Relaxed structures from a DFT study of interstitial C at the perfect 60° dislocation in Si (Fd-3m)

They can include metastable forms and reference structures, such as a clean host or a free molecule. Learned potentials proposed many of the starting structures, and made any amorphous part.

The defect in the dipole's cell (CSi576), relaxed in r2SCAN:
577
Lattice="18.2425 -18.9558 -1.0481 21.6862 18.9558 0.6063 0 0 15.3992" pbc="T T T"
Si 23.941 -0.399 -0.239
Si 17.626 -2.755 -0.066
Si 19.833 -16.201 0.029
Si 22.116 -15.402 0.034
Si 22.257 -5.922 0.043
Si 15.477 -3.59 0.008
Si 22.1 -3.556 -0.044
Si 24.309 -2.746 -0.032
Si 15.487 -15.419 0.09
Si 22.278 -13.034 0.08
Si 24.551 -12.27 0.114
Si 17.846 -12.245 0.103
Si 17.89 -9.886 0.118
Si 24.593 -9.876 0.107
Si 20.101 -9.082 0.087
Si 20.046 -6.719 0.051
Si 26.836 -6.649 0.108
Si 15.642 -5.941 0.093
Si 29.078 -3.301 0.11
Si 15.639 -13.071 0.158
Si 13.546 -9.134 0.194
Si 26.848 -9.074 0.16
Si 13.501 -6.819 0.157
Si 29.087 -5.752 0.166
Si 11.294 -3.177 0.15
Si 10.892 -0.927 0.335
Si 11.349 -9.861 0.368
Si 31.512 -2.588 0.36
Si 9.124 -6.143 0.496
Si 38.806 -0.42 0.535
Si 34.501 0.433 0.541
Si 6.907 -6.78 0.623
Si 9.14 -3.857 0.596
Si 32.231 -0.298 0.61
Si 4.987 -2.754 0.768
Si 34.952 2.758 0.771
Si 33.036 6.794 0.923
Si 5.434 -0.416 0.98
Si 7.708 0.31 1.046
Si 1.155 0.412 0.989
Si 8.403 2.62 1.137
Si 30.795 3.98 1.059
Si 30.807 6.24 1.103
Si 28.597 9.872 1.169
Si 28.699 3.091 1.312
Si 10.847 3.295 1.338
Si 10.845 5.75 1.29
Si 13.098 6.646 1.348
Si 26.492 6.726 1.263
Si 13.086 9.076 1.298
Si 26.424 9.067 1.274
Si 15.329 9.917 1.342
Si 15.356 12.336 1.324
Si 24.303 13.058 1.35
Si 29.293 0.869 1.357
Si 24.498 3.565 1.435
Si 17.682 5.922 1.417
Si 24.323 5.917 1.372
Si 19.897 6.714 1.415
Si 19.838 9.079 1.39
Si 22.054 9.874 1.369
Si 22.094 12.235 1.394
Si 17.645 13.052 1.398
Si 17.793 15.422 1.44
Si 24.453 15.412 1.424
Si 15.63 2.732 1.483
Si 22.34 2.742 1.504
Si 17.839 3.555 1.496
Si 20.097 16.198 1.472
Si 13.978 -0.452 1.671
Si 20.575 -0.406 1.69
Si 27.308 -0.285 1.688
Si 16.117 0.394 1.65
Si 22.769 0.401 1.669
Si 18.754 -3.561 1.875
Si 25.545 -3.497 1.923
Si 14.374 -2.802 1.927
Si 20.937 -2.757 1.856
Si 16.523 -16.234 1.992
Si 18.761 -15.399 1.962
Si 18.931 -13.038 2.016
Si 21.17 -12.237 2.005
Si 21.219 -9.869 2.01
Si 16.801 -9.088 2.049
Si 23.457 -9.079 2.021
Si 16.739 -6.736 2.019
Si 23.418 -6.698 1.979
Si 18.922 -5.922 1.968
Si 25.653 -5.882 2.011
Si 27.79 -2.615 1.975
Si 14.593 -12.245 2.095
Si 14.619 -9.911 2.114
Si 27.974 -9.919 2.103
Si 30.224 -6.614 2.118
Si 12.434 -6.182 2.135
Si 12.362 -3.9 2.055
Si 32.51 -5.864 2.235
Si 10.238 -9.154 2.332
Si 32.632 -3.481 2.27
Si 10.229 -6.855 2.384
Si 34.978 -2.749 2.35
Si 35.495 -0.421 2.459
Si 37.769 0.385 2.473
Si 31.313 0.717 2.532
Si 5.864 -5.973 2.575
Si 8.12 -2.952 2.556
Si 5.934 -3.644 2.664
Si 33.996 3.646 2.725
Si 10.846 -0.893 2.78
Si 34.077 5.97 2.814
Si 2.19 -0.403 2.914
Si 4.479 0.403 2.949
Si 31.802 2.984 2.859
Si 8.567 -0.67 2.965
Si 4.957 2.74 3.006
Si 7.303 3.464 3.066
Si 7.423 5.856 3.095
Si 29.706 6.88 3.06
Si 29.69 9.17 3.086
Si 27.558 6.035 3.223
Si 9.711 6.601 3.193
Si 11.961 9.908 3.208
Si 25.329 9.895 3.198
Si 12.155 2.63 3.317
Si 27.649 3.709 3.302
Si 14.29 5.886 3.292
Si 21.022 5.917 3.342
Si 16.521 6.714 3.321
Si 23.211 6.718 3.298
Si 16.474 9.101 3.28
Si 23.145 9.073 3.285
Si 18.718 9.875 3.31
Si 18.759 12.246 3.321
Si 25.349 12.231 3.25
Si 21.006 13.032 3.327
Si 19.008 2.757 3.439
Si 25.567 2.786 3.394
Si 14.402 3.502 3.372
Si 21.198 3.557 3.414
Si 21.173 15.393 3.388
Si 23.423 16.216 3.375
Si 12.693 0.311 3.499
Si 17.235 -0.416 3.611
Si 23.949 -0.391 3.63
Si 19.403 0.408 3.587
Si 26.127 0.476 3.6
Si 22.105 -3.552 3.8
Si 17.632 -2.761 3.788
Si 24.321 -2.741 3.812
Si 19.821 -16.2 3.878
Si 15.487 -15.426 3.935
Si 22.105 -15.397 3.882
Si 22.272 -13.03 3.928
Si 20.102 -9.083 3.935
Si 20.048 -6.717 3.896
Si 15.64 -5.95 3.948
Si 22.26 -5.92 3.889
Si 15.486 -3.596 3.852
Si 11.218 -2.993 3.865
Si 15.641 -13.071 3.998
Si 24.546 -12.267 3.96
Si 17.849 -12.248 3.953
Si 17.892 -9.887 3.966
Si 24.592 -9.874 3.954
Si 26.848 -9.075 4.008
Si 26.837 -6.65 3.958
Si 29.089 -5.762 4.016
Si 29.085 -3.312 3.96
Si 13.547 -9.175 4.072
Si 13.512 -6.865 4.062
Si 11.342 -9.895 4.223
Si 31.517 -2.642 4.193
Si 9.134 -6.093 4.336
Si 9.133 -3.794 4.422
Si 38.796 -0.429 4.39
Si 32.167 -0.332 4.389
Si 34.466 0.411 4.391
Si 6.921 -6.757 4.479
Si 5.006 -2.75 4.632
Si 34.952 2.742 4.608
Si 1.129 0.414 4.834
Si 33.026 6.754 4.773
Si 5.535 -0.426 4.87
Si 30.83 3.797 4.852
Si 30.814 6.092 4.919
Si 7.88 0.288 4.983
Si 8.437 2.625 4.998
Si 28.603 9.889 5.039
Si 10.852 5.75 5.145
Si 26.434 6.852 5.111
Si 26.397 9.161 5.123
Si 10.863 3.3 5.197
Si 24.306 5.939 5.228
Si 13.102 6.64 5.2
Si 13.089 9.065 5.153
Si 19.834 9.082 5.239
Si 15.346 9.864 5.211
Si 22.051 9.876 5.217
Si 22.089 12.238 5.245
Si 15.391 12.25 5.209
Si 24.307 13.046 5.202
Si 15.619 2.732 5.328
Si 28.727 2.978 5.252
Si 17.833 3.556 5.343
Si 24.46 3.584 5.308
Si 17.675 5.929 5.266
Si 19.893 6.714 5.263
Si 17.661 13.021 5.26
Si 17.828 15.388 5.316
Si 24.464 15.405 5.283
Si 20.11 16.186 5.331
Si 22.31 2.755 5.361
Si 13.849 -0.497 5.491
Si 20.553 -0.409 5.525
Si 16.017 0.383 5.481
Si 22.719 0.411 5.497
Si 27.237 -0.336 5.61
Si 18.754 -3.569 5.725
Si 20.934 -2.758 5.7
Si 16.512 -16.232 5.848
Si 18.755 -15.404 5.818
Si 23.409 -6.708 5.828
Si 18.926 -5.928 5.817
Si 12.289 -3.735 5.817
Si 25.527 -3.514 5.771
Si 14.376 -2.807 5.764
Si 27.773 -2.65 5.824
Si 18.927 -13.043 5.87
Si 14.599 -12.274 5.947
Si 21.167 -12.243 5.858
Si 21.215 -9.874 5.861
Si 16.801 -9.094 5.899
Si 23.453 -9.088 5.871
Si 16.743 -6.739 5.868
Si 25.642 -5.896 5.86
Si 14.63 -9.948 5.973
Si 27.973 -9.919 5.952
Si 30.223 -6.619 5.969
Si 12.384 -6.061 5.951
Si 32.516 -5.891 6.078
Si 32.643 -3.517 6.101
Si 10.241 -9.143 6.17
Si 10.218 -6.84 6.222
Si 34.98 -2.759 6.199
Si 35.482 -0.425 6.31
Si 37.763 0.385 6.328
Si 31.373 0.641 6.329
Si 29.078 0.877 6.322
Si 5.875 -5.951 6.428
Si 8.181 -2.948 6.43
Si 5.975 -3.623 6.526
Si 34.012 3.622 6.574
Si 2.168 -0.403 6.741
Si 31.833 2.913 6.711
Si 34.08 5.949 6.663
Si 4.437 0.414 6.757
Si 4.953 2.745 6.846
Si 8.77 -0.725 6.923
Si 7.301 3.478 6.904
Si 7.42 5.864 6.939
Si 29.739 6.796 6.894
Si 29.717 9.111 6.924
Si 27.512 6.171 7.038
Si 9.71 6.604 7.041
Si 27.596 3.893 7.058
Si 14.289 5.875 7.148
Si 23.14 9.084 7.139
Si 11.961 9.904 7.059
Si 25.324 9.908 7.08
Si 25.357 12.245 7.116
Si 12.159 2.596 7.177
Si 25.579 2.791 7.23
Si 14.401 3.489 7.227
Si 21.015 5.921 7.197
Si 16.521 6.703 7.187
Si 23.202 6.729 7.155
Si 16.476 9.087 7.157
Si 18.718 9.865 7.171
Si 18.76 12.235 7.19
Si 21.004 13.026 7.185
Si 23.412 16.212 7.223
Si 18.995 2.757 7.291
Si 21.181 3.559 7.274
Si 21.168 15.387 7.251
Si 17.22 -0.415 7.429
Si 12.758 0.282 7.423
Si 19.394 0.406 7.423
Si 25.938 0.432 7.43
Si 23.8 -0.406 7.468
Si 22.087 -3.563 7.645
Si 17.622 -2.759 7.631
Si 19.829 -16.204 7.729
Si 22.113 -15.404 7.734
Si 20.04 -6.725 7.748
Si 22.249 -5.929 7.738
Si 15.474 -3.596 7.707
Si 24.29 -2.743 7.651
Si 15.475 -15.433 7.799
Si 22.275 -13.036 7.779
Si 17.841 -12.252 7.805
Si 24.549 -12.274 7.813
Si 17.886 -9.892 7.817
Si 24.59 -9.88 7.805
Si 20.096 -9.088 7.785
Si 26.83 -6.658 7.806
Si 15.637 -5.949 7.792
Si 29.066 -3.321 7.806
Si 11.296 -3.176 7.849
Si 15.633 -13.082 7.86
Si 13.537 -9.153 7.891
Si 26.845 -9.081 7.858
Si 13.496 -6.834 7.856
Si 29.08 -5.769 7.866
Si 31.511 -2.69 7.999
Si 10.896 -0.926 8.033
Si 11.338 -9.884 8.064
Si 9.125 -6.139 8.196
Si 32.206 -0.418 8.206
Si 38.807 -0.425 8.245
Si 6.911 -6.784 8.317
Si 9.141 -3.854 8.296
Si 34.477 0.393 8.264
Si 4.984 -2.746 8.469
Si 34.937 2.729 8.476
Si 33.03 6.764 8.611
Si 5.434 -0.412 8.679
Si 7.71 0.31 8.745
Si 1.156 0.407 8.692
Si 28.935 0.92 8.736
Si 30.873 3.696 8.737
Si 8.404 2.619 8.836
Si 30.851 6.023 8.784
Si 28.599 9.866 8.86
Si 28.649 3.171 8.963
Si 10.848 3.291 9.038
Si 10.845 5.745 8.99
Si 13.099 6.638 9.05
Si 26.441 6.817 9.011
Si 13.088 9.064 9.005
Si 26.399 9.133 8.998
Si 24.464 3.578 9.147
Si 17.68 5.923 9.124
Si 24.3 5.932 9.079
Si 19.894 6.714 9.121
Si 19.836 9.079 9.097
Si 15.336 9.89 9.079
Si 22.05 9.876 9.075
Si 22.091 12.236 9.099
Si 15.367 12.296 9.092
Si 17.651 13.034 9.121
Si 24.301 13.055 9.058
Si 24.453 15.41 9.129
Si 15.629 2.73 9.185
Si 22.31 2.75 9.211
Si 17.836 3.555 9.201
Si 17.803 15.402 9.187
Si 20.102 16.192 9.193
Si 13.981 -0.454 9.372
Si 20.523 -0.412 9.397
Si 27.117 -0.324 9.382
Si 16.121 0.393 9.353
Si 22.695 0.404 9.386
Si 18.747 -3.569 9.572
Si 25.501 -3.513 9.605
Si 14.375 -2.805 9.627
Si 20.928 -2.761 9.551
Si 27.728 -2.633 9.65
Si 16.52 -16.228 9.702
Si 18.76 -15.4 9.664
Si 18.929 -13.039 9.718
Si 21.167 -12.241 9.705
Si 21.214 -9.874 9.71
Si 16.789 -9.102 9.747
Si 23.45 -9.088 9.719
Si 16.731 -6.747 9.717
Si 23.403 -6.709 9.675
Si 18.914 -5.93 9.666
Si 25.633 -5.897 9.703
Si 14.566 -12.273 9.795
Si 14.603 -9.932 9.813
Si 27.971 -9.923 9.802
Si 30.211 -6.619 9.822
Si 12.434 -6.187 9.834
Si 12.363 -3.904 9.753
Si 30.907 0.41 9.946
Si 10.239 -9.162 10.026
Si 32.477 -5.809 9.968
Si 32.539 -3.386 10.016
Si 10.229 -6.862 10.08
Si 34.933 -2.736 10.068
Si 35.494 -0.422 10.172
Si 37.768 0.39 10.18
Si 5.863 -5.967 10.265
Si 8.122 -2.95 10.256
Si 5.935 -3.639 10.359
Si 33.942 3.593 10.427
Si 10.848 -0.894 10.479
Si 34.04 5.929 10.51
Si 2.196 -0.404 10.616
Si 4.482 0.404 10.65
Si 8.569 -0.669 10.665
Si 4.958 2.741 10.705
Si 31.771 2.75 10.723
Si 29.73 6.822 10.704
Si 7.304 3.463 10.764
Si 7.422 5.854 10.794
Si 29.703 9.125 10.75
Si 27.556 6.056 10.91
Si 9.711 6.598 10.892
Si 11.959 9.904 10.908
Si 25.322 9.91 10.934
Si 12.155 2.628 11.018
Si 27.652 3.739 10.962
Si 14.29 5.883 10.997
Si 16.522 6.707 11.037
Si 23.204 6.722 11.01
Si 16.477 9.091 11.008
Si 23.142 9.076 10.992
Si 18.719 9.87 11.023
Si 18.763 12.24 11.04
Si 25.348 12.242 10.968
Si 21.008 13.029 11.037
Si 19.002 2.753 11.147
Si 25.573 2.786 11.078
Si 14.402 3.5 11.075
Si 21.188 3.558 11.127
Si 21.017 5.917 11.052
Si 21.18 15.39 11.102
Si 23.428 16.215 11.083
Si 12.695 0.309 11.2
Si 17.23 -0.419 11.323
Si 23.885 -0.402 11.33
Si 19.396 0.405 11.309
Si 26.042 0.458 11.306
Si 22.094 -3.559 11.498
Si 17.633 -2.763 11.49
Si 24.304 -2.747 11.51
Si 19.826 -16.199 11.576
Si 15.51 -15.375 11.643
Si 22.107 -15.398 11.581
Si 22.271 -13.034 11.628
Si 20.102 -9.08 11.634
Si 20.044 -6.718 11.596
Si 15.639 -5.953 11.648
Si 22.254 -5.925 11.588
Si 15.487 -3.598 11.553
Si 28.955 -3.384 11.632
Si 11.219 -2.995 11.562
C 30.82 -0.461 11.631
Si 15.647 -13.039 11.704
Si 24.543 -12.274 11.66
Si 17.854 -12.233 11.654
Si 17.892 -9.879 11.666
Si 24.582 -9.885 11.653
Si 26.833 -9.092 11.705
Si 26.804 -6.678 11.652
Si 29.039 -5.801 11.706
Si 13.544 -9.178 11.771
Si 13.512 -6.868 11.761
Si 31.172 -2.378 11.774
Si 11.341 -9.9 11.92
Si 9.135 -6.097 12.032
Si 9.134 -3.797 12.12
Si 38.804 -0.426 12.087
Si 34.515 0.532 12.078
Si 6.923 -6.761 12.157
Si 32.172 0.813 12.192
Si 5.012 -2.751 12.332
Si 34.988 2.821 12.329
Si 1.135 0.416 12.531
Si 33.015 6.749 12.472
Si 5.539 -0.426 12.57
Si 30.821 3.859 12.56
Si 30.795 6.139 12.624
Si 7.883 0.289 12.683
Si 8.438 2.626 12.698
Si 28.827 2.779 12.716
Si 28.607 9.885 12.701
Si 29.518 0.435 12.831
Si 10.851 5.752 12.845
Si 26.464 6.808 12.837
Si 26.413 9.129 12.837
Si 10.862 3.301 12.898
Si 24.318 5.93 12.926
Si 13.101 6.645 12.902
Si 13.087 9.072 12.855
Si 19.838 9.077 12.946
Si 15.333 9.895 12.92
Si 22.053 9.874 12.925
Si 15.367 12.301 12.922
Si 24.309 13.052 12.915
Si 15.618 2.73 13.032
Si 24.477 3.575 13.001
Si 17.677 5.919 12.974
Si 19.893 6.71 12.972
Si 22.096 12.236 12.95
Si 17.65 13.04 12.964
Si 17.804 15.407 13.019
Si 24.471 15.409 12.99
Si 20.099 16.191 13.032
Si 22.324 2.748 13.061
Si 17.834 3.548 13.051
Si 13.847 -0.499 13.195
Si 20.568 -0.411 13.247
Si 27.317 -0.351 13.204
Si 16.014 0.381 13.189
Si 22.74 0.405 13.23
Si 18.757 -3.57 13.428
Si 20.94 -2.761 13.407
Si 16.526 -16.22 13.544
Si 18.765 -15.399 13.516
Si 23.401 -6.714 13.53
Si 18.925 -5.93 13.519
Si 12.289 -3.735 13.517
Si 25.499 -3.533 13.478
Si 14.376 -2.808 13.465
Si 27.727 -2.677 13.525
Si 18.93 -13.038 13.568
Si 21.168 -12.242 13.557
Si 21.213 -9.874 13.561
Si 16.793 -9.099 13.6
Si 23.449 -9.092 13.572
Si 16.741 -6.742 13.569
Si 12.384 -6.06 13.65
Si 25.632 -5.909 13.561
Si 14.569 -12.286 13.654
Si 14.618 -9.955 13.675
Si 27.973 -9.91 13.651
Si 30.212 -6.592 13.658
Si 32.465 -5.731 13.733
Si 32.514 -3.263 13.717
Si 10.238 -9.147 13.868
Si 10.218 -6.843 13.92
Si 34.929 -2.692 13.867
Si 35.486 -0.378 13.989
Si 37.77 0.4 14.015
Si 5.882 -5.962 14.119
Si 8.183 -2.951 14.129
Si 5.98 -3.632 14.222
Si 33.916 3.585 14.298
Si 2.171 -0.399 14.441
Si 34.04 5.923 14.371
Si 4.441 0.413 14.457
Si 4.956 2.745 14.546
Si 31.67 3.01 14.523
Si 8.768 -0.727 14.624
Si 7.304 3.48 14.605
Si 7.421 5.867 14.639
Si 29.716 6.865 14.574
Si 29.693 9.161 14.608
Si 27.726 3.636 14.679
Si 27.585 5.977 14.695
Si 9.711 6.61 14.741
Si 30.685 0.889 14.776
Si 14.287 5.877 14.848
Si 16.474 9.09 14.846
Si 23.151 9.075 14.839
Si 11.961 9.923 14.756
Si 25.339 9.892 14.782
Si 25.366 12.233 14.818
Si 12.157 2.597 14.877
Si 25.616 2.77 14.909
Si 14.399 3.49 14.927
Si 21.026 5.915 14.898
Si 16.518 6.704 14.883
Si 23.215 6.72 14.855
Si 18.716 9.87 14.867
Si 18.76 12.24 14.881
Si 21.004 13.028 14.881
Si 21.171 15.39 14.942
Si 23.413 16.219 14.921
Si 19.008 2.753 14.993
Si 21.196 3.554 14.974
Si 17.227 -0.413 15.135
Si 12.753 0.282 15.123
Si 19.404 0.404 15.134
Si 26.122 0.448 15.112
